Relaxed structures from a DFT study of these cases:
- a single Ru adatom on θ-TaN(0001), with a full layer of NH in the places of the next N
- a 2-atom Ru cluster on θ-TaN(0001), with a full layer of NH in the places of the next N
- a 3-atom Ru cluster on θ-TaN(0001), with a full layer of NH in the places of the next N
- a 4-atom Ru cluster on θ-TaN(0001), with a full layer of NH in the places of the next N
- a 5-atom Ru cluster on θ-TaN(0001), with a full layer of NH in the places of the next N
- a 6-atom Ru cluster on θ-TaN(0001), with a full layer of NH in the places of the next N

They can include metastable forms and reference structures, such as a clean host or a free molecule. Learned potentials proposed many of the starting structures, and made any amorphous part.

A slab (H12N48Ru3Ta48), relaxed in RPBE with the first 36 atoms held:
111
Lattice="10.1499 0 0 -5.0749 8.79 0 0 0 29.4" pbc="T T F"
Ta 0 0 2
Ta 5.075 0 2
Ta 2.537 1.465 2
Ta 7.612 1.465 2
Ta 0 2.93 2
Ta 5.075 2.93 2
Ta -2.538 4.395 2
Ta 2.537 4.395 2
Ta 0 5.86 2
Ta 5.075 5.86 2
Ta -2.538 7.325 2
Ta 2.537 7.325 2
N 3.383 0 3.44
N 8.458 0 3.44
N 0.846 1.465 3.44
N 5.921 1.465 3.44
N -1.692 2.93 3.44
N 3.383 2.93 3.44
N 0.846 4.395 3.44
N 5.921 4.395 3.44
N -1.692 5.86 3.44
N 3.383 5.86 3.44
N -4.229 7.325 3.44
N 0.846 7.325 3.44
Ta 0 0 4.88
Ta 5.075 0 4.88
Ta 2.537 1.465 4.88
Ta 7.612 1.465 4.88
Ta 0 2.93 4.88
Ta 5.075 2.93 4.88
Ta -2.538 4.395 4.88
Ta 2.537 4.395 4.88
Ta 0 5.86 4.88
Ta 5.075 5.86 4.88
Ta -2.538 7.325 4.88
Ta 2.537 7.325 4.88
N 3.382 -0.001 6.338
N 8.458 0 6.337
N 0.846 1.466 6.336
N 5.921 1.465 6.337
N -1.692 2.931 6.338
N 3.383 2.929 6.338
N 0.846 4.395 6.337
N 5.921 4.395 6.336
N -1.693 5.861 6.338
N 3.383 5.86 6.337
N -4.229 7.325 6.338
N 0.846 7.325 6.336
Ta 0.002 0.002 7.812
Ta 2.536 1.463 7.815
Ta 7.614 1.466 7.811
Ta 0 2.932 7.811
Ta 5.075 2.928 7.811
Ta -2.539 4.397 7.815
Ta 2.539 4.394 7.811
Ta -0.003 5.862 7.811
Ta 5.077 5.858 7.812
Ta -2.541 7.325 7.816
Ta 2.541 7.325 7.812
Ta -0.003 8.788 7.811
N 8.466 0.005 9.244
N 0.85 1.474 9.247
N 5.915 1.455 9.244
N 0.84 4.404 9.244
N 5.925 4.386 9.247
N 3.391 5.855 9.244
N -4.227 7.325 9.242
N 0.844 7.325 9.245
N -1.691 2.946 9.255
N 3.384 2.914 9.255
N -1.703 5.869 9.256
N -1.703 8.781 9.256
Ta 0 0.037 10.728
Ta 5.084 0.005 10.721
Ta 2.552 1.478 10.75
Ta 7.62 1.468 10.729
Ta 5.081 2.908 10.725
Ta 0.006 2.952 10.725
Ta -2.523 4.383 10.75
Ta 2.545 4.391 10.729
Ta 5.074 5.824 10.729
Ta 0.009 5.855 10.721
Ta 2.54 7.325 10.722
Ta -2.57 7.325 10.751
N 5.931 1.456 11.994
N -1.672 2.907 12.008
N 3.404 2.953 12.008
N 0.856 4.404 11.995
N 3.364 5.861 11.992
N 0.842 7.325 11.995
N 3.364 8.788 11.992
N -1.761 5.886 12.118
N 5.781 7.324 12.09
N -1.761 8.764 12.118
N 0.877 1.399 12.158
N 5.952 4.46 12.157
H 4.791 7.339 12.446
H 0.329 2.053 12.748
H 5.404 3.807 12.748
H -0.916 6.081 12.696
H -0.915 8.571 12.695
H 8.435 0.048 13.011
H 5.956 1.428 13.012
H 3.369 2.949 13.029
H 8.443 2.91 13.029
H 0.881 4.433 13.012
H 3.363 5.815 13.011
H 0.985 7.325 13.004
Ru 2.106 0.58 13.665
Ru -2.968 5.277 13.665
Ru -3.828 7.323 14.027

A slab (H12N48Ru3Ta48, net moment 7.4 μB), relaxed in r2SCAN+rVV10 with the first 36 atoms held:
111
Lattice="10.1499 0 0 -5.0749 8.79 0 0 0 29.4" pbc="T T F"
Ta 0 0 2
Ta 5.075 0 2
Ta 2.537 1.465 2
Ta 7.612 1.465 2
Ta 0 2.93 2
Ta 5.075 2.93 2
Ta -2.538 4.395 2
Ta 2.537 4.395 2
Ta 0 5.86 2
Ta 5.075 5.86 2
Ta -2.538 7.325 2
Ta 2.537 7.325 2
N 3.383 0 3.44
N 8.458 0 3.44
N 0.846 1.465 3.44
N 5.921 1.465 3.44
N -1.692 2.93 3.44
N 3.383 2.93 3.44
N 0.846 4.395 3.44
N 5.921 4.395 3.44
N -1.692 5.86 3.44
N 3.383 5.86 3.44
N -4.229 7.325 3.44
N 0.846 7.325 3.44
Ta 0 0 4.88
Ta 5.075 0 4.88
Ta 2.537 1.465 4.88
Ta 7.612 1.465 4.88
Ta 0 2.93 4.88
Ta 5.075 2.93 4.88
Ta -2.538 4.395 4.88
Ta 2.537 4.395 4.88
Ta 0 5.86 4.88
Ta 5.075 5.86 4.88
Ta -2.538 7.325 4.88
Ta 2.537 7.325 4.88
N 3.382 0.006 6.322
N 0.852 1.464 6.318
N 5.916 1.466 6.322
N -1.691 2.93 6.309
N 3.384 2.93 6.328
N 0.852 4.395 6.318
N 5.916 4.394 6.322
N -1.693 5.863 6.31
N 3.382 5.854 6.322
N 0.845 7.329 6.315
N 5.92 7.321 6.315
N 3.382 8.787 6.31
Ta 5.069 0.006 7.776
Ta 2.541 1.47 7.792
Ta 7.612 1.463 7.754
Ta 0.005 2.93 7.758
Ta 5.071 2.93 7.785
Ta -2.538 4.397 7.754
Ta 2.541 4.39 7.792
Ta 0 5.863 7.757
Ta 5.069 5.854 7.776
Ta -2.539 7.331 7.763
Ta 2.536 7.319 7.763
Ta 5.075 8.787 7.757
N -1.68 2.93 9.15
N 3.374 0.012 9.198
N 0.846 1.461 9.174
N 5.922 1.465 9.179
N 0.846 4.399 9.174
N 5.922 4.395 9.179
N 3.374 5.848 9.198
N -1.7 5.867 9.155
N 0.843 7.342 9.174
N 5.918 7.308 9.174
N 3.375 8.783 9.155
N 3.388 2.93 9.251
Ta 7.65 1.466 10.599
Ta -0.018 2.93 10.617
Ta -2.5 4.394 10.599
Ta -0.015 5.88 10.61
Ta -2.559 7.33 10.62
Ta 2.516 7.321 10.62
Ta 5.06 8.77 10.61
Ta 2.458 1.469 10.712
Ta 5.194 2.93 10.677
Ta 2.458 4.391 10.712
Ta 5.081 5.875 10.675
Ta 0.007 8.775 10.675
N -1.683 2.93 11.849
N -1.693 5.871 11.848
N 3.382 8.779 11.848
N 0.742 1.417 11.863
N 0.742 4.443 11.863
N -4.229 7.338 11.874
N 0.846 7.312 11.874
N 6.062 1.373 11.967
N 6.062 4.487 11.967
N 3.378 5.926 12.006
N -1.697 8.724 12.006
N 2.691 2.93 12.455
H 6.603 1.341 12.829
Ru 4.211 1.652 12.772
Ru 4.212 4.209 12.773
H 6.603 4.519 12.829
H 8.486 0.024 12.86
H 0.706 1.361 12.873
H -1.675 2.93 12.862
H 0.705 4.499 12.873
H -1.663 5.836 12.86
H 3.197 6.456 12.857
H 0.838 7.319 12.885
H 5.913 7.331 12.885
H -1.878 8.194 12.857
H 1.935 2.93 13.128
Ru 4.638 2.93 14.746

A slab (H12N48Ru3Ta48, net moment 1 μB), relaxed in RPBE with the first 36 atoms held:
111
Lattice="10.1499 0 0 -5.0749 8.79 0 0 0 29.4" pbc="T T F"
Ta 0 0 2
Ta 5.075 0 2
Ta 2.537 1.465 2
Ta 7.612 1.465 2
Ta 0 2.93 2
Ta 5.075 2.93 2
Ta -2.538 4.395 2
Ta 2.537 4.395 2
Ta 0 5.86 2
Ta 5.075 5.86 2
Ta -2.538 7.325 2
Ta 2.537 7.325 2
N 3.383 0 3.44
N 8.458 0 3.44
N 0.846 1.465 3.44
N 5.921 1.465 3.44
N -1.692 2.93 3.44
N 3.383 2.93 3.44
N 0.846 4.395 3.44
N 5.921 4.395 3.44
N -1.692 5.86 3.44
N 3.383 5.86 3.44
N -4.229 7.325 3.44
N 0.846 7.325 3.44
Ta 0 0 4.88
Ta 5.075 0 4.88
Ta 2.537 1.465 4.88
Ta 7.612 1.465 4.88
Ta 0 2.93 4.88
Ta 5.075 2.93 4.88
Ta -2.538 4.395 4.88
Ta 2.537 4.395 4.88
Ta 0 5.86 4.88
Ta 5.075 5.86 4.88
Ta -2.538 7.325 4.88
Ta 2.537 7.325 4.88
N 3.382 0.004 6.342
N 0.851 1.465 6.339
N 5.917 1.467 6.342
N -1.691 2.93 6.332
N 3.384 2.93 6.345
N 0.851 4.395 6.339
N 5.917 4.393 6.342
N -1.693 5.862 6.332
N 3.382 5.856 6.342
N 0.845 7.328 6.338
N 5.919 7.322 6.338
N 3.382 8.788 6.332
Ta 5.071 0.006 7.819
Ta 2.541 1.469 7.831
Ta 7.611 1.464 7.801
Ta 0.005 2.93 7.804
Ta 5.072 2.93 7.826
Ta 2.541 4.391 7.831
Ta 7.611 4.396 7.801
Ta 0.001 5.862 7.804
Ta 5.071 5.854 7.819
Ta -2.539 7.33 7.81
Ta 2.536 7.32 7.81
Ta -5.074 8.788 7.804
N 0.85 1.461 9.244
N 5.918 1.467 9.239
N -1.681 2.93 9.22
N 0.85 4.399 9.244
N 5.918 4.393 9.239
N -1.698 5.867 9.227
N 0.844 7.344 9.245
N 5.919 7.306 9.245
N 3.377 8.783 9.227
N 3.376 0.01 9.259
N 3.394 2.93 9.29
N 3.376 5.85 9.259
Ta 7.637 1.467 10.691
Ta -0.008 2.93 10.707
Ta -2.512 4.394 10.691
Ta -0.008 5.877 10.699
Ta -2.555 7.331 10.709
Ta 2.52 7.319 10.709
Ta 5.066 8.773 10.699
Ta 2.491 1.477 10.789
Ta 5.154 2.93 10.776
Ta 2.491 4.383 10.789
Ta 5.071 5.861 10.761
Ta -0.005 8.789 10.761
N 0.767 1.427 11.974
N -1.686 2.93 11.956
N 0.767 4.433 11.974
N -1.694 5.87 11.958
N -4.231 7.337 11.982
N 0.844 7.313 11.982
N 3.381 8.78 11.958
N 6.042 1.369 12.063
N 6.042 4.491 12.062
N 3.375 5.872 12.121
N -1.699 8.779 12.121
N 2.752 2.929 12.567
H 8.476 0.026 12.976
H 6.491 1.338 12.997
H 0.699 1.351 12.986
H 8.45 2.93 12.974
H 0.699 4.508 12.986
H 6.492 4.522 12.996
H -1.674 5.834 12.976
H 3.124 6.386 12.97
H 0.827 7.322 12.999
H 5.902 7.328 12.999
H -1.95 8.264 12.97
Ru 4.274 1.695 13.091
Ru 4.273 4.165 13.089
H 1.963 2.929 13.217
Ru 4.943 2.929 14.941

A slab (H12N48Ru4Ta48), relaxed in PBEsol with the first 36 atoms held:
112
Lattice="10.1499 0 0 -5.0749 8.79 0 0 0 29.4" pbc="T T F"
Ta 0 0 2
Ta 5.075 0 2
Ta 2.537 1.465 2
Ta 7.612 1.465 2
Ta 0 2.93 2
Ta 5.075 2.93 2
Ta -2.538 4.395 2
Ta 2.537 4.395 2
Ta 0 5.86 2
Ta 5.075 5.86 2
Ta -2.538 7.325 2
Ta 2.537 7.325 2
N 3.383 0 3.44
N 8.458 0 3.44
N 0.846 1.465 3.44
N 5.921 1.465 3.44
N -1.692 2.93 3.44
N 3.383 2.93 3.44
N 0.846 4.395 3.44
N 5.921 4.395 3.44
N -1.692 5.86 3.44
N 3.383 5.86 3.44
N -4.229 7.325 3.44
N 0.846 7.325 3.44
Ta 0 0 4.88
Ta 5.075 0 4.88
Ta 2.537 1.465 4.88
Ta 7.612 1.465 4.88
Ta 0 2.93 4.88
Ta 5.075 2.93 4.88
Ta -2.538 4.395 4.88
Ta 2.537 4.395 4.88
Ta 0 5.86 4.88
Ta 5.075 5.86 4.88
Ta -2.538 7.325 4.88
Ta 2.537 7.325 4.88
N 3.382 0.001 6.307
N 8.458 0.001 6.309
N 0.845 1.465 6.309
N 5.922 1.467 6.308
N -1.691 2.93 6.309
N 3.383 2.93 6.309
N 0.847 4.393 6.308
N 5.92 4.395 6.309
N -1.693 5.859 6.307
N 3.383 5.859 6.309
N 0.847 7.325 6.306
N 5.918 7.325 6.308
Ta -0.001 0.001 7.76
Ta 5.075 0.001 7.752
Ta 2.537 1.466 7.759
Ta 7.613 1.466 7.759
Ta 0 2.929 7.76
Ta 5.075 2.931 7.76
Ta 2.538 4.394 7.76
Ta 7.612 4.394 7.758
Ta 0 5.859 7.753
Ta 5.074 5.859 7.76
Ta -2.54 7.325 7.754
Ta 2.539 7.324 7.756
N -1.691 5.863 9.147
N 0.843 7.325 9.146
N -1.691 8.788 9.148
N 8.456 0 9.158
N 0.847 1.464 9.161
N 5.92 1.464 9.154
N -1.691 2.932 9.16
N 3.383 2.928 9.161
N 0.844 4.398 9.154
N 5.921 4.396 9.16
N 3.382 5.859 9.159
N -4.229 7.326 9.156
Ta 10.148 0.001 10.622
Ta 2.54 1.46 10.621
Ta 7.611 1.467 10.62
Ta 0.001 2.931 10.624
Ta 5.075 2.93 10.622
Ta -2.536 4.397 10.615
Ta 2.537 4.394 10.622
Ta -0.001 5.86 10.609
Ta 5.074 5.861 10.62
Ta -2.536 7.324 10.603
Ta 2.537 7.324 10.609
Ta -0.002 8.788 10.598
N 8.452 -0.001 11.845
N 0.846 1.461 11.849
N 5.922 1.46 11.841
N -1.69 2.931 11.847
N 3.386 2.927 11.849
N 0.855 4.383 11.845
N 5.922 4.397 11.847
N -1.692 5.857 11.821
N 3.38 5.859 11.845
N -4.228 7.323 11.842
N 0.852 7.327 11.814
N -1.689 8.785 11.828
H 5.87 1.357 12.862
H 0.858 1.461 12.87
H 3.382 2.916 12.87
H -1.685 2.953 12.868
H 5.944 4.4 12.868
H 0.784 4.519 12.877
H -1.644 5.924 12.874
H 3.345 5.874 12.867
H -4.143 7.326 12.863
H 0.802 7.339 12.866
H -1.616 8.701 12.876
H 3.346 8.77 12.868
Ru 0.315 5.741 14.973
Ru -1.807 6.261 15.081
Ru 0.848 7.912 15.055
Ru -1.277 8.43 15.157

A slab (H12N48Ru4Ta48), relaxed in PBEsol with the first 36 atoms held:
112
Lattice="10.1499 0 0 -5.0749 8.79 0 0 0 29.4" pbc="T T F"
Ta 0 0 2
Ta 5.075 0 2
Ta 2.537 1.465 2
Ta 7.612 1.465 2
Ta 0 2.93 2
Ta 5.075 2.93 2
Ta -2.538 4.395 2
Ta 2.537 4.395 2
Ta 0 5.86 2
Ta 5.075 5.86 2
Ta -2.538 7.325 2
Ta 2.537 7.325 2
N 3.383 0 3.44
N 8.458 0 3.44
N 0.846 1.465 3.44
N 5.921 1.465 3.44
N -1.692 2.93 3.44
N 3.383 2.93 3.44
N 0.846 4.395 3.44
N 5.921 4.395 3.44
N -1.692 5.86 3.44
N 3.383 5.86 3.44
N -4.229 7.325 3.44
N 0.846 7.325 3.44
Ta 0 0 4.88
Ta 5.075 0 4.88
Ta 2.537 1.465 4.88
Ta 7.612 1.465 4.88
Ta 0 2.93 4.88
Ta 5.075 2.93 4.88
Ta -2.538 4.395 4.88
Ta 2.537 4.395 4.88
Ta 0 5.86 4.88
Ta 5.075 5.86 4.88
Ta -2.538 7.325 4.88
Ta 2.537 7.325 4.88
N 3.385 0.002 6.307
N 8.455 0 6.307
N 0.846 1.467 6.307
N 5.92 1.465 6.31
N -1.692 2.929 6.309
N 3.384 2.932 6.309
N 0.846 4.395 6.31
N 5.922 4.393 6.308
N -1.69 5.858 6.307
N 3.381 5.86 6.308
N -4.23 7.324 6.305
N 0.844 7.325 6.309
Ta 5.075 0.001 7.76
Ta 10.148 0.001 7.751
Ta 2.539 1.468 7.757
Ta 7.611 1.465 7.761
Ta 0 2.93 7.76
Ta 5.075 2.93 7.761
Ta -2.536 4.393 7.758
Ta 2.537 4.395 7.761
Ta 0 5.859 7.76
Ta 5.073 5.858 7.753
Ta -2.536 7.324 7.751
Ta 2.534 7.325 7.758
N 3.381 0.001 9.15
N 0.848 1.463 9.149
N -4.229 7.326 9.143
N 8.46 -0.001 9.152
N 5.92 1.465 9.164
N -1.689 2.926 9.161
N 3.385 2.932 9.16
N 0.846 4.394 9.163
N 5.923 4.397 9.155
N -1.693 5.861 9.153
N 3.382 5.862 9.155
N 0.841 7.326 9.16
Ta 0 0.002 10.597
Ta 5.069 0 10.625
Ta 2.537 1.465 10.614
Ta 7.614 1.462 10.625
Ta 0.002 2.924 10.625
Ta 5.077 2.933 10.626
Ta -2.535 4.393 10.618
Ta 2.538 4.397 10.624
Ta -0.003 5.86 10.623
Ta 5.073 5.858 10.598
Ta -2.536 7.327 10.594
Ta 2.533 7.326 10.617
N 0.846 1.456 11.832
N 3.384 2.932 11.847
N 8.458 2.929 11.849
N 5.927 4.408 11.843
N -1.702 5.859 11.838
N 3.389 5.871 11.841
N 0.842 7.324 11.848
N 5.92 7.32 11.801
N -1.699 8.789 11.835
N 3.381 8.78 11.839
N 5.92 1.465 11.852
N 0.845 4.397 11.851
H -4.218 7.315 12.845
H 0.849 1.305 12.881
H 5.921 1.459 12.873
H 3.369 2.897 12.868
H 8.455 2.933 12.87
H 0.837 4.394 12.872
H 5.936 4.519 12.868
H 3.476 5.921 12.865
H -1.803 5.957 12.861
H 0.853 7.326 12.87
H -1.83 8.718 12.875
H 3.532 8.739 12.866
Ru 0.885 0.657 15.032
Ru 6.357 6.343 15.035
Ru 4.599 7.737 14.999
Ru -2.434 8.058 15.068

A slab (H12N48Ru4Ta48, net moment 3.6 μB), relaxed in PBEsol with the first 36 atoms held:
112
Lattice="10.1499 0 0 -5.0749 8.79 0 0 0 29.4" pbc="T T F"
Ta 0 0 2
Ta 5.075 0 2
Ta 2.537 1.465 2
Ta 7.612 1.465 2
Ta 0 2.93 2
Ta 5.075 2.93 2
Ta -2.538 4.395 2
Ta 2.537 4.395 2
Ta 0 5.86 2
Ta 5.075 5.86 2
Ta -2.538 7.325 2
Ta 2.537 7.325 2
N 3.383 0 3.44
N 8.458 0 3.44
N 0.846 1.465 3.44
N 5.921 1.465 3.44
N -1.692 2.93 3.44
N 3.383 2.93 3.44
N 0.846 4.395 3.44
N 5.921 4.395 3.44
N -1.692 5.86 3.44
N 3.383 5.86 3.44
N -4.229 7.325 3.44
N 0.846 7.325 3.44
Ta 0 0 4.88
Ta 5.075 0 4.88
Ta 2.537 1.465 4.88
Ta 7.612 1.465 4.88
Ta 0 2.93 4.88
Ta 5.075 2.93 4.88
Ta -2.538 4.395 4.88
Ta 2.537 4.395 4.88
Ta 0 5.86 4.88
Ta 5.075 5.86 4.88
Ta -2.538 7.325 4.88
Ta 2.537 7.325 4.88
N 3.386 0 6.305
N 0.845 1.463 6.306
N 5.918 1.469 6.311
N -1.693 2.932 6.305
N 3.384 2.933 6.314
N 0.848 4.398 6.314
N 5.919 4.398 6.315
N -1.688 5.86 6.311
N 3.383 5.86 6.316
N 0.849 7.325 6.315
N 5.918 7.319 6.311
N 3.38 8.785 6.311
Ta 2.537 1.465 7.745
Ta 0 2.93 7.745
Ta 5.079 0.002 7.756
Ta 7.61 1.466 7.752
Ta 5.073 2.937 7.763
Ta -2.538 4.4 7.756
Ta 2.539 4.398 7.763
Ta 0.007 5.862 7.762
Ta 5.07 5.859 7.774
Ta -2.536 7.324 7.752
Ta 2.539 7.32 7.774
Ta 5.071 8.784 7.751
N 3.384 0.005 9.148
N 0.837 1.451 9.146
N -1.688 2.933 9.148
N 5.908 1.485 9.164
N 3.38 2.928 9.154
N 0.845 4.392 9.154
N 5.92 4.406 9.175
N -1.669 5.859 9.164
N 3.381 5.857 9.197
N 0.855 7.33 9.175
N 5.921 7.318 9.163
N 3.376 8.787 9.163
Ta 0.001 0.002 10.603
Ta 5.083 0.023 10.603
Ta 2.516 1.437 10.588
Ta 7.603 1.48 10.597
Ta -0.014 2.897 10.588
Ta 2.486 4.306 10.615
Ta -2.522 4.414 10.603
Ta -2.52 7.324 10.596
Ta 5.071 2.938 10.653
Ta 0.009 5.86 10.653
Ta 5.094 5.896 10.668
Ta 2.558 7.36 10.668
N 3.39 0.002 11.835
N 8.455 0.073 11.844
N 0.839 1.454 11.835
N -1.694 2.937 11.835
N -4.164 7.359 11.844
N 5.925 1.469 11.851
N 3.384 2.85 11.93
N 0.776 4.356 11.93
N 5.977 4.383 11.935
N -1.69 5.866 11.85
N 0.807 7.368 11.935
N 3.681 6.376 12.35
H 3.072 2.312 12.758
H 0.465 3.817 12.758
H 8.402 0.141 12.861
H 0.806 1.396 12.854
H 5.908 1.494 12.871
H 8.449 2.896 12.856
H 6.433 4.328 12.857
Ru 4.035 4.486 12.919
Ru 1.867 5.737 12.919
H -1.66 5.864 12.871
H -4.079 7.347 12.861
H 0.531 7.736 12.857
H -1.717 8.765 12.856
H 4.083 7.071 12.992
Ru 3.81 4.378 15.16
Ru 1.891 5.491 15.16

A slab (H12N48Ru4Ta48, net moment 2.2 μB), relaxed in PBEsol with the first 36 atoms held:
112
Lattice="10.1499 0 0 -5.0749 8.79 0 0 0 29.4" pbc="T T F"
Ta 0 0 2
Ta 5.075 0 2
Ta 2.537 1.465 2
Ta 7.612 1.465 2
Ta 0 2.93 2
Ta 5.075 2.93 2
Ta -2.538 4.395 2
Ta 2.537 4.395 2
Ta 0 5.86 2
Ta 5.075 5.86 2
Ta -2.538 7.325 2
Ta 2.537 7.325 2
N 3.383 0 3.44
N 8.458 0 3.44
N 0.846 1.465 3.44
N 5.921 1.465 3.44
N -1.692 2.93 3.44
N 3.383 2.93 3.44
N 0.846 4.395 3.44
N 5.921 4.395 3.44
N -1.692 5.86 3.44
N 3.383 5.86 3.44
N -4.229 7.325 3.44
N 0.846 7.325 3.44
Ta 0 0 4.88
Ta 5.075 0 4.88
Ta 2.537 1.465 4.88
Ta 7.612 1.465 4.88
Ta 0 2.93 4.88
Ta 5.075 2.93 4.88
Ta -2.538 4.395 4.88
Ta 2.537 4.395 4.88
Ta 0 5.86 4.88
Ta 5.075 5.86 4.88
Ta -2.538 7.325 4.88
Ta 2.537 7.325 4.88
N 3.383 0.004 6.315
N 8.457 0.002 6.306
N 0.849 1.467 6.315
N 5.919 1.468 6.315
N -1.688 2.93 6.311
N 3.383 2.929 6.317
N 0.849 4.395 6.315
N 5.918 4.39 6.313
N -1.689 5.86 6.306
N 3.38 5.856 6.312
N 0.843 7.329 6.311
N 5.919 7.323 6.306
Ta -0.001 0.001 7.745
Ta -2.535 4.394 7.75
Ta 5.072 5.855 7.75
Ta -2.537 7.325 7.745
Ta 2.535 7.327 7.75
Ta 5.073 0.006 7.763
Ta 2.539 1.467 7.767
Ta 7.611 1.468 7.755
Ta 0.006 2.932 7.763
Ta 5.07 2.929 7.772
Ta 2.539 4.391 7.772
Ta 0.003 5.86 7.755
N 8.458 0.006 9.149
N -1.687 5.863 9.149
N 5.913 7.313 9.14
N 0.845 1.463 9.155
N 5.922 1.476 9.176
N -1.675 2.926 9.166
N 3.378 2.92 9.212
N 0.854 4.402 9.176
N 5.925 4.389 9.162
N 3.376 5.861 9.162
N 0.834 7.337 9.166
N -1.693 8.789 9.155
Ta 5.078 0.005 10.648
Ta 2.494 1.39 10.638
Ta 7.628 1.483 10.609
Ta 0.003 2.936 10.648
Ta -2.521 4.396 10.596
Ta 0.007 5.883 10.609
Ta 5.074 5.859 10.607
Ta -2.562 7.301 10.585
Ta 2.53 7.34 10.596
Ta 5.066 8.757 10.585
Ta 5.105 2.966 10.654
Ta 2.553 4.439 10.654
N 8.458 0.005 11.833
N 5.981 4.427 11.846
N -1.687 5.863 11.833
N 3.381 5.929 11.846
N 5.916 7.318 11.834
N 0.722 1.416 11.918
N -1.693 2.941 11.853
N 0.856 7.329 11.853
N -1.673 8.659 11.918
N 5.955 1.465 11.958
N 0.829 4.425 11.958
N 3.681 3.447 12.312
H 0.376 0.99 12.81
H -1.869 8.148 12.811
H 6.45 1.407 12.857
Ru 4.009 1.548 12.881
Ru 1.873 2.781 12.882
H -1.667 2.947 12.873
H 4.1 4.171 12.915
H 6.075 4.396 12.863
H 0.531 4.825 12.857
H -1.727 5.851 12.855
H 3.307 5.994 12.863
H 5.917 7.319 12.859
H 0.848 7.355 12.873
H 3.392 8.755 12.855
Ru 2.228 0.929 14.575
Ru 3.317 2.815 14.932

A slab (H12N48Ru4Ta48, net moment 1.4 μB), relaxed in PBEsol with the first 36 atoms held:
112
Lattice="10.1499 0 0 -5.0749 8.79 0 0 0 29.4" pbc="T T F"
Ta 0 0 2
Ta 5.075 0 2
Ta 2.537 1.465 2
Ta 7.612 1.465 2
Ta 0 2.93 2
Ta 5.075 2.93 2
Ta -2.538 4.395 2
Ta 2.537 4.395 2
Ta 0 5.86 2
Ta 5.075 5.86 2
Ta -2.538 7.325 2
Ta 2.537 7.325 2
N 3.383 0 3.44
N 8.458 0 3.44
N 0.846 1.465 3.44
N 5.921 1.465 3.44
N -1.692 2.93 3.44
N 3.383 2.93 3.44
N 0.846 4.395 3.44
N 5.921 4.395 3.44
N -1.692 5.86 3.44
N 3.383 5.86 3.44
N -4.229 7.325 3.44
N 0.846 7.325 3.44
Ta 0 0 4.88
Ta 5.075 0 4.88
Ta 2.537 1.465 4.88
Ta 7.612 1.465 4.88
Ta 0 2.93 4.88
Ta 5.075 2.93 4.88
Ta -2.538 4.395 4.88
Ta 2.537 4.395 4.88
Ta 0 5.86 4.88
Ta 5.075 5.86 4.88
Ta -2.538 7.325 4.88
Ta 2.537 7.325 4.88
N 3.384 0.001 6.309
N 8.457 0 6.311
N 0.845 1.465 6.308
N 5.924 1.465 6.311
N -1.691 2.93 6.312
N 3.384 2.931 6.31
N 0.845 4.394 6.311
N 5.921 4.395 6.309
N -1.693 5.861 6.309
N 3.382 5.858 6.31
N 0.846 7.325 6.309
N 5.919 7.325 6.31
Ta 5.077 0.001 7.757
Ta 2.538 1.467 7.753
Ta 7.616 1.464 7.764
Ta 0.002 2.927 7.754
Ta 5.077 2.929 7.759
Ta -2.536 4.394 7.755
Ta 2.537 4.391 7.761
Ta -0.001 5.859 7.753
Ta 5.072 5.857 7.757
Ta -2.539 7.328 7.756
Ta 2.536 7.323 7.759
Ta 5.072 8.788 7.754
N 0.847 1.457 9.137
N 3.384 0.007 9.158
N 5.935 1.467 9.173
N -1.687 2.927 9.161
N 3.39 2.934 9.164
N 0.847 4.393 9.161
N 5.924 4.397 9.161
N 3.373 5.848 9.17
N -1.695 5.864 9.156
N 0.841 7.321 9.16
N 5.913 7.329 9.159
N 3.378 8.788 9.165
Ta 5.078 0.003 10.619
Ta 2.573 1.453 10.611
Ta 7.606 1.467 10.649
Ta 0.013 2.91 10.624
Ta 5.086 2.929 10.613
Ta 2.54 4.399 10.642
Ta 7.594 4.413 10.608
Ta -0.005 5.873 10.602
Ta 5.069 5.86 10.62
Ta -2.539 7.329 10.616
Ta 2.529 7.31 10.614
Ta 5.07 8.752 10.615
N 0.898 1.415 11.799
N 5.918 4.396 11.845
N -1.687 5.857 11.846
N 0.842 7.322 11.843
N 5.925 7.312 11.849
N -1.681 8.783 11.846
N 5.913 1.466 11.862
N 3.386 2.942 11.937
N 8.419 2.987 11.907
N 0.838 4.439 11.915
N 3.385 5.865 11.86
N 3.36 8.768 11.938
H 3.877 2.938 12.842
H 0.495 4.854 12.821
H 3.122 8.35 12.85
H 3.333 0.069 12.864
H 5.952 1.461 12.883
H -1.822 3.472 12.867
H 5.964 4.419 12.865
H 3.37 5.827 12.88
H -1.708 5.872 12.872
H 0.795 7.313 12.864
H -4.26 7.401 12.868
Ru -0.671 1.58 12.983
Ru 1.471 2.822 13.107
H 2.239 1.766 14.297
Ru -0.403 3.454 14.73
Ru 0.597 1.454 14.979
